Relaxed structures from a DFT study of Pt on Ga's site in GaN (P63mc)

They can include metastable forms and reference structures, such as a clean host or a free molecule. Learned potentials proposed many of the starting structures, and made any amorphous part.

A periodic cell (Ga149N150Pt, charge +1, net moment 2 μB), relaxed in r2SCAN:
300
Lattice="15.919 0 0 -7.9595 13.7863 0 0 0 15.5531" pbc="T T T"
Ga 6.385 1.844 0.003
Ga 9.532 1.844 0.003
Ga 3.263 1.871 0.023
Ga 12.655 1.871 0.023
Ga -1.619 4.617 -0.001
Ga 1.618 4.617 -0.001
Ga 4.789 4.61 0
Ga 7.959 4.603 0
Ga 11.128 4.61 0
Ga -3.19 7.359 0
Ga 3.189 7.359 0
Ga 6.37 7.357 0
Ga 9.547 7.357 0
Ga -4.77 10.099 0.003
Ga -1.59 10.109 0
Ga 1.589 10.109 0
Ga 4.769 10.099 0.003
Ga 7.959 10.107 0.003
Ga -6.348 12.823 0.022
Ga 6.346 12.822 0.022
Ga -3.173 12.864 0.004
Ga -0.001 12.865 0.001
Ga 3.172 12.864 0.004
N -1.596 4.59 1.947
N 1.595 4.59 1.947
N -0.001 1.795 1.971
N 3.196 1.839 1.963
N 6.371 1.84 1.955
N 9.547 1.84 1.955
N 12.722 1.839 1.963
N 4.776 4.596 1.953
N 7.959 4.598 1.953
N 11.141 4.596 1.953
N -3.185 7.349 1.952
N -0.001 7.348 1.95
N 3.183 7.349 1.952
N 6.367 7.353 1.953
N 9.55 7.353 1.953
N -4.774 10.104 1.955
N -1.592 10.107 1.952
N 1.591 10.107 1.952
N 4.772 10.104 1.955
N 7.959 10.11 1.955
N -6.361 12.851 1.962
N -3.182 12.866 1.956
N -0.001 12.867 1.953
N 3.181 12.866 1.956
N 6.36 12.851 1.962
Ga 1.637 0.886 2.607
Ga 4.792 0.913 2.603
Ga 7.959 0.917 2.597
Ga 11.126 0.913 2.603
Ga 14.281 0.886 2.607
Ga -0.001 3.699 2.581
Ga 3.19 3.68 2.601
Ga 6.37 3.678 2.595
Ga 9.548 3.678 2.595
Ga 12.727 3.68 2.601
Ga -1.593 6.436 2.592
Ga 1.592 6.436 2.592
Ga 4.777 6.435 2.594
Ga 7.959 6.435 2.594
Ga 11.14 6.435 2.594
Ga -3.181 9.187 2.595
Ga -0.001 9.189 2.592
Ga 3.18 9.187 2.595
Ga 6.366 9.188 2.596
Ga 9.551 9.188 2.596
Ga -4.762 11.934 2.602
Ga -1.588 11.944 2.595
Ga 1.587 11.944 2.595
Ga 4.761 11.934 2.602
Ga 7.959 11.939 2.605
N 1.592 0.916 4.547
N 7.959 0.917 4.548
N 14.325 0.916 4.547
N -0.001 3.663 4.528
N 3.184 3.675 4.549
N 6.367 3.676 4.546
N 9.55 3.676 4.546
N 12.733 3.675 4.549
N -1.592 6.428 4.543
N 1.59 6.428 4.543
N 4.775 6.433 4.545
N 7.959 6.434 4.546
N 11.142 6.433 4.545
N -3.183 9.188 4.546
N -0.001 9.188 4.544
N 3.182 9.188 4.546
N 6.367 9.191 4.547
N 9.551 9.191 4.547
N -1.592 11.946 4.546
N 1.59 11.946 4.546
N 4.777 0.917 4.551
N 11.141 0.917 4.551
N -4.774 11.946 4.551
N 4.773 11.946 4.551
N 7.959 11.948 4.553
Ga -0.001 1.832 5.191
Ga 3.19 1.839 5.191
Ga 6.37 1.839 5.188
Ga 9.548 1.839 5.188
Ga 12.728 1.839 5.191
Ga -1.594 4.593 5.183
Ga 1.593 4.593 5.183
Ga 4.779 4.597 5.186
Ga 7.959 4.597 5.186
Ga 11.139 4.597 5.186
Ga -3.185 7.35 5.184
Ga -0.001 7.351 5.183
Ga 3.183 7.35 5.184
Ga 6.368 7.352 5.186
Ga 9.55 7.352 5.186
Ga -4.775 10.105 5.189
Ga -1.591 10.107 5.185
Ga 1.59 10.107 5.185
Ga 4.773 10.105 5.189
Ga 7.959 10.105 5.19
Ga -6.366 12.858 5.193
Ga -3.181 12.864 5.19
Ga -0.001 12.865 5.187
Ga 3.179 12.864 5.19
Ga 6.365 12.858 5.193
N -0.001 1.836 7.14
N 3.183 1.837 7.141
N 6.367 1.839 7.139
N 9.55 1.839 7.139
N 12.735 1.837 7.141
N -1.59 4.592 7.135
N 1.588 4.592 7.135
N 4.776 4.596 7.137
N 7.959 4.597 7.137
N 11.142 4.596 7.137
N -3.184 7.352 7.136
N -0.001 7.352 7.134
N 3.183 7.352 7.136
N 6.367 7.354 7.138
N 9.551 7.354 7.138
N -4.776 10.11 7.14
N -1.592 10.109 7.137
N 1.591 10.109 7.137
N 4.775 10.11 7.14
N 7.959 10.111 7.141
N -6.368 12.868 7.144
N -3.184 12.866 7.141
N -0.001 12.867 7.139
N 3.182 12.866 7.141
N 6.367 12.868 7.144
Ga 1.592 0.919 7.782
Ga 4.779 0.918 7.777
Ga 7.959 0.918 7.777
Ga 11.139 0.918 7.777
Ga 14.325 0.919 7.782
Ga -0.001 3.675 7.78
Ga 3.186 3.678 7.772
Ga 6.368 3.678 7.776
Ga 9.549 3.678 7.776
Ga 12.732 3.678 7.772
Ga -1.592 6.435 7.772
Ga 1.591 6.435 7.772
Ga 4.776 6.435 7.775
Ga 7.959 6.435 7.776
Ga 11.142 6.435 7.775
Ga -3.183 9.19 7.776
Ga -0.001 9.191 7.775
Ga 3.182 9.19 7.776
Ga 6.367 9.191 7.778
Ga 9.551 9.191 7.778
Ga -4.773 11.946 7.779
Ga -1.591 11.946 7.778
Ga 1.59 11.946 7.778
Ga 4.772 11.946 7.779
Ga 7.959 11.947 7.78
N 1.591 0.922 9.741
N 4.778 0.919 9.73
N 7.959 0.919 9.729
N 11.14 0.919 9.73
N 14.326 0.922 9.741
N -0.001 3.675 9.738
N 3.186 3.679 9.725
N 6.368 3.678 9.729
N 9.55 3.678 9.729
N 12.731 3.679 9.725
N -1.593 6.436 9.724
N 1.592 6.436 9.724
N 4.776 6.436 9.728
N 7.959 6.436 9.729
N 11.142 6.436 9.728
N -3.184 9.192 9.729
N -0.001 9.191 9.728
N 3.183 9.192 9.729
N 6.368 9.194 9.731
N 9.55 9.194 9.731
N -4.776 11.95 9.733
N -1.592 11.948 9.73
N 1.591 11.948 9.73
N 4.775 11.95 9.733
N 7.959 11.952 9.736
Ga -0.001 1.838 10.371
Ga 3.192 1.844 10.359
Ga 6.37 1.841 10.366
Ga 9.548 1.841 10.366
Ga 12.725 1.844 10.359
Ga -1.6 4.602 10.357
Ga 1.598 4.602 10.357
Ga 4.779 4.6 10.365
Ga 7.959 4.599 10.367
Ga 11.138 4.6 10.365
Ga -3.186 7.355 10.364
Ga -0.001 7.354 10.364
Ga 3.185 7.355 10.364
Ga 6.368 7.355 10.367
Ga 9.55 7.355 10.367
Ga -4.775 10.109 10.367
Ga -1.592 10.11 10.367
Ga 1.591 10.11 10.367
Ga 4.774 10.109 10.367
Ga 7.959 10.11 10.37
Ga -6.366 12.864 10.367
Ga -3.182 12.868 10.368
Ga -0.001 12.868 10.368
Ga 3.18 12.868 10.368
Ga 6.364 12.864 10.367
N 3.197 1.848 12.317
N 6.371 1.843 12.319
N 9.547 1.843 12.319
N 12.721 1.848 12.317
N -1.604 4.603 12.31
N 1.603 4.603 12.31
N 4.78 4.601 12.32
N 7.959 4.601 12.321
N 11.138 4.601 12.32
N -3.187 7.356 12.318
N -0.001 7.353 12.319
N 3.186 7.356 12.318
N 6.369 7.358 12.321
N 9.549 7.358 12.321
N -4.776 10.111 12.321
N -1.592 10.111 12.321
N 1.591 10.111 12.321
N 4.775 10.111 12.321
N 7.959 10.118 12.325
N -6.365 12.869 12.33
N -3.183 12.87 12.323
N -0.001 12.869 12.321
N 3.181 12.87 12.323
N 6.363 12.869 12.33
N -0.001 1.839 12.36
Ga 1.623 0.92 12.927
Ga 14.295 0.92 12.927
Ga -0.001 3.71 12.919
Ga 4.789 0.92 12.957
Ga 7.959 0.92 12.957
Ga 11.129 0.92 12.957
Ga 3.192 3.686 12.955
Ga 6.371 3.681 12.959
Ga 9.547 3.681 12.959
Ga 12.725 3.686 12.955
Ga -1.596 6.442 12.955
Ga 1.595 6.442 12.955
Ga 4.778 6.44 12.957
Ga 7.959 6.438 12.959
Ga 11.14 6.44 12.957
Ga -3.183 9.192 12.957
Ga -0.001 9.192 12.958
Ga 3.182 9.192 12.957
Ga 6.367 9.194 12.96
Ga 9.551 9.194 12.96
Ga -4.767 11.944 12.96
Ga -1.59 11.947 12.96
Ga 1.588 11.947 12.96
Ga 4.766 11.944 12.96
Ga 7.959 11.951 12.964
N 1.735 0.877 14.916
N 4.804 0.916 14.912
N 7.959 0.916 14.911
N 11.114 0.916 14.912
N 14.183 0.877 14.916
N 3.195 3.685 14.912
N 6.37 3.68 14.913
N 9.547 3.68 14.913
N 12.723 3.685 14.912
N -0.001 3.79 14.864
N -1.599 6.446 14.909
N 1.598 6.446 14.909
N 4.779 6.441 14.912
N 7.959 6.438 14.913
N 11.139 6.441 14.912
N -3.182 9.191 14.911
N -0.001 9.191 14.912
N 3.18 9.191 14.911
N 6.367 9.196 14.914
N 9.55 9.196 14.914
N -4.761 11.936 14.914
N -1.589 11.946 14.913
N 1.588 11.946 14.913
N 4.76 11.936 14.914
N 7.959 11.961 14.921
Pt -0.001 1.747 15.509
Ga -0.001 7.356 15.55

A periodic cell (Ga149N150Pt, net moment 3 μB), relaxed in r2SCAN:
300
Lattice="15.919 0 0 -7.9595 13.7863 0 0 0 15.5531" pbc="T T T"
Pt -0.001 1.838 0.019
Ga 3.211 1.843 0.005
Ga 6.376 1.84 0.001
Ga 9.542 1.84 0.001
Ga 12.707 1.843 0.005
Ga -1.611 4.617 0.005
Ga 1.609 4.617 0.005
Ga 4.779 4.598 0
Ga 7.959 4.597 0
Ga 11.139 4.598 0
Ga -3.19 7.36 0.001
Ga 3.189 7.36 0.001
Ga 6.369 7.352 0
Ga 9.549 7.352 0
Ga -4.773 10.102 0.001
Ga -1.592 10.11 -0.001
Ga 1.591 10.11 -0.001
Ga 4.772 10.102 0.001
Ga 7.959 10.106 0
Ga -6.359 12.841 0.005
Ga 6.357 12.841 0.005
Ga -0.001 12.867 -0.001
N 3.187 1.837 1.957
N 6.369 1.839 1.955
N 9.548 1.839 1.955
N 12.731 1.837 1.957
N -1.594 4.6 1.957
N 1.592 4.6 1.957
N 4.774 4.595 1.954
N 7.959 4.596 1.954
N 11.143 4.595 1.954
N -3.187 7.354 1.955
N -0.001 7.353 1.953
N 3.185 7.354 1.955
N 6.368 7.352 1.954
N 9.55 7.352 1.954
N -4.776 10.107 1.955
N -1.593 10.11 1.953
N 1.592 10.11 1.953
N 4.775 10.107 1.955
N 7.959 10.111 1.954
N -6.365 12.864 1.957
N -3.184 12.867 1.953
N -0.001 12.868 1.953
N 3.183 12.867 1.953
N 6.364 12.864 1.957
N -0.001 1.838 2.123
Ga 1.613 0.907 2.62
Ga 4.78 0.918 2.594
Ga 7.959 0.919 2.594
Ga 11.137 0.918 2.594
Ga 14.305 0.907 2.62
Ga -0.001 3.701 2.62
Ga 3.182 3.676 2.596
Ga 6.367 3.677 2.593
Ga 9.55 3.677 2.593
Ga 12.736 3.676 2.596
Ga -1.594 6.439 2.594
Ga 1.593 6.439 2.594
Ga 4.776 6.434 2.593
Ga 7.959 6.434 2.593
Ga 11.142 6.434 2.593
Ga -3.184 9.191 2.594
Ga -0.001 9.192 2.592
Ga 3.183 9.191 2.594
Ga 6.367 9.19 2.593
Ga 9.55 9.19 2.593
Ga -4.773 11.944 2.594
Ga -1.592 11.948 2.592
Ga 1.59 11.948 2.592
Ga 4.772 11.944 2.594
Ga 7.959 11.949 2.596
N 4.778 0.919 4.547
N 7.959 0.918 4.546
N 11.14 0.919 4.547
N 3.183 3.676 4.549
N 6.368 3.677 4.546
N 9.55 3.677 4.546
N 12.735 3.676 4.549
N -1.594 6.436 4.547
N 1.592 6.436 4.547
N 4.775 6.434 4.546
N 7.959 6.434 4.546
N 11.142 6.434 4.546
N -3.184 9.191 4.546
N -0.001 9.192 4.545
N 3.183 9.191 4.546
N 6.367 9.19 4.546
N 9.551 9.19 4.546
N -4.775 11.946 4.547
N -1.592 11.948 4.545
N 1.591 11.948 4.545
N 4.773 11.946 4.547
N 7.959 11.948 4.549
N 1.602 0.913 4.571
N 14.316 0.913 4.571
N -0.001 3.689 4.571
Ga -0.001 1.838 5.182
Ga 3.19 1.839 5.194
Ga 6.369 1.839 5.185
Ga 9.549 1.839 5.185
Ga 12.728 1.839 5.194
Ga -1.597 4.601 5.194
Ga 1.595 4.601 5.194
Ga 4.777 4.596 5.184
Ga 7.959 4.596 5.185
Ga 11.141 4.596 5.184
Ga -3.186 7.354 5.185
Ga -0.001 7.354 5.185
Ga 3.184 7.354 5.185
Ga 6.367 7.353 5.185
Ga 9.55 7.353 5.185
Ga -4.776 10.108 5.185
Ga -1.592 10.11 5.185
Ga 1.591 10.11 5.185
Ga 4.775 10.108 5.185
Ga 7.959 10.108 5.184
Ga -6.366 12.861 5.194
Ga -3.183 12.867 5.185
Ga -0.001 12.867 5.185
Ga 3.182 12.867 5.185
Ga 6.364 12.861 5.194
N -0.001 1.838 7.139
N 3.187 1.839 7.144
N 6.368 1.839 7.137
N 9.55 1.839 7.137
N 12.731 1.839 7.144
N -1.595 4.598 7.144
N 1.594 4.598 7.144
N 4.777 4.597 7.137
N 7.959 4.596 7.138
N 11.14 4.597 7.137
N -3.186 7.354 7.137
N -0.001 7.354 7.137
N 3.184 7.354 7.137
N 6.367 7.353 7.138
N 9.55 7.353 7.138
N -4.776 10.109 7.137
N -1.592 10.11 7.138
N 1.591 10.11 7.138
N 4.775 10.109 7.137
N 7.959 10.107 7.137
N -6.367 12.864 7.144
N -3.183 12.867 7.137
N -0.001 12.867 7.138
N 3.182 12.867 7.137
N 6.366 12.864 7.144
Ga 1.592 0.919 7.775
Ga 4.778 0.918 7.777
Ga 7.959 0.919 7.777
Ga 11.139 0.918 7.777
Ga 14.326 0.919 7.775
Ga -0.001 3.677 7.775
Ga 3.187 3.679 7.776
Ga 6.368 3.677 7.776
Ga 9.55 3.677 7.776
Ga 12.731 3.679 7.776
Ga -1.593 6.437 7.777
Ga 1.592 6.437 7.777
Ga 4.776 6.434 7.776
Ga 7.959 6.434 7.777
Ga 11.142 6.434 7.776
Ga -3.184 9.191 7.777
Ga -0.001 9.192 7.777
Ga 3.183 9.191 7.777
Ga 6.367 9.19 7.776
Ga 9.551 9.19 7.776
Ga -4.774 11.946 7.777
Ga -1.592 11.948 7.777
Ga 1.591 11.948 7.777
Ga 4.772 11.946 7.777
Ga 7.959 11.944 7.776
N 1.593 0.918 9.729
N 4.779 0.917 9.728
N 7.959 0.919 9.729
N 11.139 0.917 9.728
N 14.325 0.918 9.729
N -0.001 3.678 9.729
N 3.187 3.679 9.726
N 6.368 3.677 9.729
N 9.55 3.677 9.729
N 12.731 3.679 9.726
N -1.593 6.438 9.728
N 1.591 6.438 9.728
N 4.776 6.434 9.729
N 7.959 6.434 9.73
N 11.142 6.434 9.729
N -3.184 9.191 9.729
N -0.001 9.192 9.73
N 3.183 9.191 9.729
N 6.367 9.19 9.729
N 9.551 9.19 9.729
N -4.773 11.946 9.728
N -1.592 11.948 9.73
N 1.591 11.948 9.73
N 4.771 11.946 9.728
N 7.959 11.944 9.726
Ga -0.001 1.838 10.362
Ga 3.188 1.84 10.359
Ga 6.368 1.839 10.368
Ga 9.549 1.839 10.368
Ga 12.729 1.84 10.359
Ga -1.597 4.599 10.359
Ga 1.596 4.599 10.359
Ga 4.777 4.597 10.369
Ga 7.959 4.596 10.369
Ga 11.141 4.597 10.369
Ga -3.185 7.354 10.368
Ga -0.001 7.354 10.369
Ga 3.184 7.354 10.368
Ga 6.367 7.353 10.369
Ga 9.551 7.353 10.369
Ga -4.776 10.109 10.368
Ga -1.593 10.11 10.369
Ga 1.591 10.11 10.369
Ga 4.775 10.109 10.368
Ga 7.959 10.108 10.369
Ga -6.368 12.862 10.359
Ga -3.184 12.867 10.369
Ga -0.001 12.867 10.369
Ga 3.182 12.867 10.369
Ga 6.366 12.862 10.359
N -0.001 1.838 12.323
N 3.193 1.844 12.308
N 6.369 1.839 12.32
N 9.549 1.839 12.32
N 12.725 1.844 12.308
N -1.602 4.601 12.308
N 1.601 4.601 12.308
N 4.777 4.597 12.322
N 7.959 4.596 12.322
N 11.14 4.597 12.322
N -3.186 7.354 12.32
N -0.001 7.353 12.322
N 3.185 7.354 12.32
N 6.367 7.352 12.322
N 9.55 7.352 12.322
N -4.776 10.108 12.32
N -1.593 10.11 12.322
N 1.591 10.11 12.322
N 4.775 10.108 12.32
N 7.959 10.107 12.322
N -6.368 12.856 12.308
N -3.185 12.867 12.322
N -0.001 12.867 12.322
N 3.183 12.867 12.322
N 6.367 12.856 12.308
Ga 1.605 0.911 12.928
Ga 14.312 0.911 12.928
Ga -0.001 3.693 12.928
Ga 4.778 0.92 12.96
Ga 7.959 0.919 12.96
Ga 11.14 0.92 12.96
Ga 3.184 3.677 12.957
Ga 6.368 3.677 12.96
Ga 9.55 3.677 12.96
Ga 12.733 3.677 12.957
Ga -1.595 6.436 12.96
Ga 1.594 6.436 12.96
Ga 4.776 6.434 12.96
Ga 7.959 6.434 12.96
Ga 11.142 6.434 12.96
Ga -3.185 9.191 12.96
Ga -0.001 9.191 12.961
Ga 3.183 9.191 12.96
Ga 6.367 9.19 12.96
Ga 9.551 9.19 12.96
Ga -4.776 11.945 12.96
Ga -1.592 11.948 12.961
Ga 1.591 11.948 12.961
Ga 4.774 11.945 12.96
Ga 7.959 11.947 12.957
N 1.719 0.845 14.859
N 14.199 0.845 14.859
N 4.796 0.918 14.913
N 7.959 0.918 14.913
N 11.122 0.918 14.913
N 3.186 3.678 14.913
N 6.369 3.677 14.914
N 9.549 3.677 14.914
N 12.731 3.678 14.913
N -0.001 3.824 14.859
N 4.777 6.435 14.914
N 7.959 6.434 14.914
N 11.141 6.435 14.914
N -1.602 6.453 14.913
N 1.601 6.453 14.913
N -3.183 9.192 14.913
N -0.001 9.193 14.914
N 3.182 9.192 14.913
N 6.367 9.189 14.914
N 9.551 9.189 14.914
N -4.765 11.931 14.913
N -1.591 11.947 14.914
N 1.589 11.947 14.914
N 4.763 11.931 14.913
N 7.959 11.945 14.913
Ga -0.001 7.356 15.551
Ga -3.182 12.866 15.551
Ga 3.181 12.866 15.551

A periodic cell (Ga149N150Pt, charge -1, net moment 2 μB), relaxed in r2SCAN:
300
Lattice="15.919 0 0 -7.9595 13.7863 0 0 0 15.5531" pbc="T T T"
Ga 7.959 4.596 -0.001
Ga 6.367 7.353 -0.001
Ga 9.551 7.353 -0.001
Pt -0.001 1.838 0.319
N 3.19 1.834 1.955
N 6.371 1.84 1.953
N 9.547 1.84 1.953
N 12.728 1.834 1.955
N -1.592 4.604 1.955
N 1.591 4.604 1.955
N 4.773 4.594 1.954
N 7.959 4.596 1.954
N 11.145 4.594 1.954
N -3.188 7.356 1.953
N -0.001 7.355 1.952
N 3.187 7.356 1.953
N 6.368 7.352 1.954
N 9.55 7.352 1.954
N -4.776 10.106 1.953
N -1.593 10.11 1.953
N 1.591 10.11 1.953
N 4.774 10.106 1.953
N 7.959 10.113 1.954
N -6.361 12.864 1.955
N -3.183 12.866 1.952
N -0.001 12.867 1.953
N 3.181 12.866 1.952
N 6.359 12.864 1.955
N -0.001 1.839 2.383
Ga 1.627 0.899 2.645
Ga 4.779 0.92 2.588
Ga 7.959 0.92 2.59
Ga 11.139 0.92 2.588
Ga 14.29 0.898 2.645
Ga -0.001 3.718 2.645
Ga 3.174 3.671 2.589
Ga 6.365 3.677 2.589
Ga 9.552 3.677 2.589
Ga 12.743 3.671 2.589
Ga -1.596 6.437 2.588
Ga 1.594 6.437 2.588
Ga 4.775 6.432 2.589
Ga 7.959 6.434 2.591
Ga 11.143 6.432 2.589
Ga -3.185 9.191 2.59
Ga -0.001 9.191 2.589
Ga 3.184 9.191 2.59
Ga 6.368 9.192 2.589
Ga 9.55 9.192 2.589
Ga -4.775 11.944 2.588
Ga -1.593 11.948 2.589
Ga 1.592 11.948 2.589
Ga 4.774 11.944 2.588
Ga 7.959 11.958 2.589
N 4.784 0.919 4.545
N 7.959 0.918 4.545
N 11.134 0.919 4.545
N 3.183 3.677 4.548
N 6.368 3.677 4.544
N 9.549 3.677 4.544
N 12.734 3.677 4.548
N -1.596 6.442 4.545
N 1.595 6.442 4.545
N 4.776 6.435 4.544
N 7.959 6.434 4.545
N 11.142 6.435 4.544
N -3.183 9.192 4.545
N -0.001 9.193 4.544
N 3.182 9.192 4.545
N 6.367 9.19 4.544
N 9.551 9.19 4.544
N -4.771 11.941 4.545
N -1.591 11.947 4.544
N 1.59 11.947 4.544
N 4.77 11.941 4.545
N 7.959 11.948 4.548
N 1.627 0.899 4.604
N 14.291 0.899 4.604
N -0.001 3.718 4.604
Ga -0.001 1.838 5.143
Ga 3.197 1.839 5.201
Ga 6.37 1.838 5.183
Ga 9.548 1.838 5.183
Ga 12.72 1.839 5.201
Ga -1.601 4.607 5.201
Ga 1.599 4.607 5.201
Ga 4.775 4.596 5.181
Ga 7.959 4.596 5.183
Ga 11.142 4.596 5.181
Ga -3.186 7.355 5.183
Ga -0.001 7.354 5.181
Ga 3.185 7.355 5.183
Ga 6.367 7.353 5.183
Ga 9.551 7.353 5.183
Ga -4.775 10.108 5.183
Ga -1.592 10.11 5.183
Ga 1.591 10.11 5.183
Ga 4.773 10.108 5.183
Ga 7.959 10.11 5.181
Ga -6.362 12.854 5.201
Ga -3.184 12.867 5.181
Ga -0.001 12.867 5.183
Ga 3.182 12.867 5.181
Ga 6.361 12.854 5.201
N -0.001 1.838 7.121
N 3.194 1.842 7.149
N 6.37 1.839 7.137
N 9.548 1.839 7.137
N 12.724 1.842 7.149
N -1.602 4.603 7.149
N 1.6 4.603 7.149
N 4.78 4.598 7.134
N 7.959 4.596 7.137
N 11.138 4.598 7.134
N -3.187 7.355 7.137
N -0.001 7.355 7.135
N 3.185 7.355 7.137
N 6.368 7.352 7.137
N 9.55 7.352 7.137
N -4.776 10.107 7.137
N -1.593 10.11 7.137
N 1.591 10.11 7.137
N 4.774 10.107 7.137
N 7.959 10.104 7.134
N -6.367 12.856 7.149
N -3.183 12.866 7.135
N -0.001 12.867 7.137
N 3.181 12.866 7.135
N 6.365 12.856 7.149
Ga 1.589 0.92 7.76
Ga 4.78 0.917 7.778
Ga 7.959 0.919 7.778
Ga 11.138 0.917 7.778
Ga 14.328 0.92 7.76
Ga -0.001 3.674 7.76
Ga 3.189 3.68 7.778
Ga 6.368 3.677 7.776
Ga 9.55 3.677 7.776
Ga 12.728 3.68 7.778
Ga -1.593 6.439 7.778
Ga 1.592 6.439 7.778
Ga 4.776 6.434 7.776
Ga 7.959 6.434 7.777
Ga 11.142 6.434 7.776
Ga -3.185 9.191 7.778
Ga -0.001 9.191 7.777
Ga 3.183 9.191 7.778
Ga 6.367 9.19 7.776
Ga 9.551 9.19 7.776
Ga -4.772 11.945 7.778
Ga -1.592 11.948 7.777
Ga 1.591 11.948 7.777
Ga 4.771 11.945 7.778
Ga 7.959 11.941 7.778
N 1.595 0.917 9.712
N 4.781 0.916 9.727
N 7.959 0.919 9.73
N 11.136 0.916 9.727
N 14.323 0.917 9.712
N -0.001 3.681 9.712
N 3.189 3.68 9.723
N 6.368 3.676 9.729
N 9.55 3.676 9.729
N 12.728 3.68 9.723
N -1.593 6.441 9.727
N 1.591 6.441 9.727
N 4.775 6.434 9.729
N 7.959 6.434 9.73
N 11.142 6.434 9.729
N -3.184 9.191 9.73
N -0.001 9.192 9.73
N 3.183 9.191 9.73
N 6.366 9.19 9.729
N 9.551 9.19 9.729
N -4.77 11.944 9.727
N -1.592 11.948 9.73
N 1.59 11.948 9.73
N 4.769 11.944 9.727
N 7.959 11.941 9.722
Ga -0.001 1.838 10.344
Ga 3.186 1.84 10.355
Ga 6.367 1.838 10.371
Ga 9.551 1.838 10.371
Ga 12.732 1.84 10.355
Ga -1.595 4.597 10.355
Ga 1.594 4.597 10.355
Ga 4.775 4.596 10.371
Ga 7.959 4.595 10.37
Ga 11.142 4.596 10.371
Ga -3.184 7.353 10.371
Ga -0.001 7.353 10.372
Ga 3.183 7.353 10.371
Ga 6.366 7.353 10.37
Ga 9.551 7.353 10.37
Ga -4.776 10.11 10.371
Ga -1.593 10.11 10.371
Ga 1.591 10.11 10.371
Ga 4.775 10.11 10.371
Ga 7.959 10.11 10.371
Ga -6.368 12.865 10.355
Ga -3.184 12.867 10.372
Ga -0.001 12.867 10.371
Ga 3.183 12.867 10.372
Ga 6.367 12.865 10.355
N -0.001 1.838 12.282
N 3.192 1.845 12.295
N 6.368 1.838 12.322
N 9.55 1.838 12.322
N 12.726 1.845 12.296
N -1.602 4.6 12.296
N 1.601 4.6 12.296
N 4.778 4.597 12.322
N 7.959 4.596 12.322
N 11.14 4.597 12.322
N -3.185 7.353 12.322
N -0.001 7.352 12.323
N 3.184 7.353 12.322
N 6.367 7.353 12.322
N 9.551 7.353 12.322
N -4.776 10.109 12.322
N -1.592 10.11 12.323
N 1.591 10.11 12.323
N 4.775 10.109 12.322
N 7.959 10.107 12.322
N -6.37 12.857 12.295
N -3.186 12.868 12.323
N -0.001 12.867 12.323
N 3.184 12.868 12.323
N 6.368 12.857 12.296
Ga 1.586 0.922 12.929
Ga 14.332 0.922 12.929
Ga -0.001 3.671 12.929
Ga 4.767 0.923 12.963
Ga 7.959 0.92 12.962
Ga 11.151 0.923 12.963
Ga 3.178 3.674 12.955
Ga 6.366 3.676 12.962
Ga 9.552 3.676 12.962
Ga 12.74 3.674 12.955
Ga -1.592 6.425 12.963
Ga 1.591 6.425 12.963
Ga 4.774 6.433 12.962
Ga 7.959 6.434 12.961
Ga 11.143 6.433 12.962
Ga -3.185 9.19 12.962
Ga -0.001 9.188 12.963
Ga 3.184 9.191 12.962
Ga 6.367 9.192 12.962
Ga 9.55 9.192 12.962
Ga -1.595 11.95 12.963
Ga 1.594 11.95 12.963
Ga -4.784 11.953 12.963
Ga 4.783 11.953 12.963
Ga 7.959 11.954 12.955
N 1.676 0.87 14.822
N 14.242 0.87 14.822
N -0.001 3.774 14.823
N 4.785 0.923 14.915
N 7.959 0.92 14.914
N 11.133 0.923 14.915
N 3.185 3.678 14.909
N 6.368 3.678 14.915
N 9.55 3.678 14.915
N 12.732 3.678 14.909
N -1.6 6.44 14.915
N 1.599 6.44 14.915
N 4.777 6.434 14.915
N 7.959 6.434 14.914
N 11.14 6.434 14.915
N -3.185 9.191 14.914
N -0.001 9.191 14.915
N 3.184 9.191 14.914
N 6.368 9.189 14.915
N 9.55 9.189 14.915
N -4.775 11.938 14.915
N -1.593 11.948 14.915
N 1.591 11.948 14.915
N 4.773 11.938 14.915
N 7.959 11.945 14.909
Ga 3.16 1.834 15.543
Ga 12.758 1.834 15.544
Ga -1.577 4.577 15.544
Ga 1.576 4.577 15.544
Ga -0.001 7.345 15.548
Ga -6.376 12.89 15.543
Ga -3.191 12.871 15.548
Ga 3.19 12.871 15.548
Ga 6.375 12.89 15.543
Ga 6.366 1.838 15.551
Ga 9.552 1.838 15.551
Ga 4.769 4.592 15.551
Ga 11.149 4.592 15.551
Ga -3.184 7.352 15.551
Ga 3.183 7.352 15.551
Ga -4.777 10.111 15.551
Ga -1.593 10.11 15.551
Ga 1.592 10.11 15.551
Ga 4.776 10.111 15.551
Ga 7.959 10.117 15.551
Ga -0.001 12.868 15.551
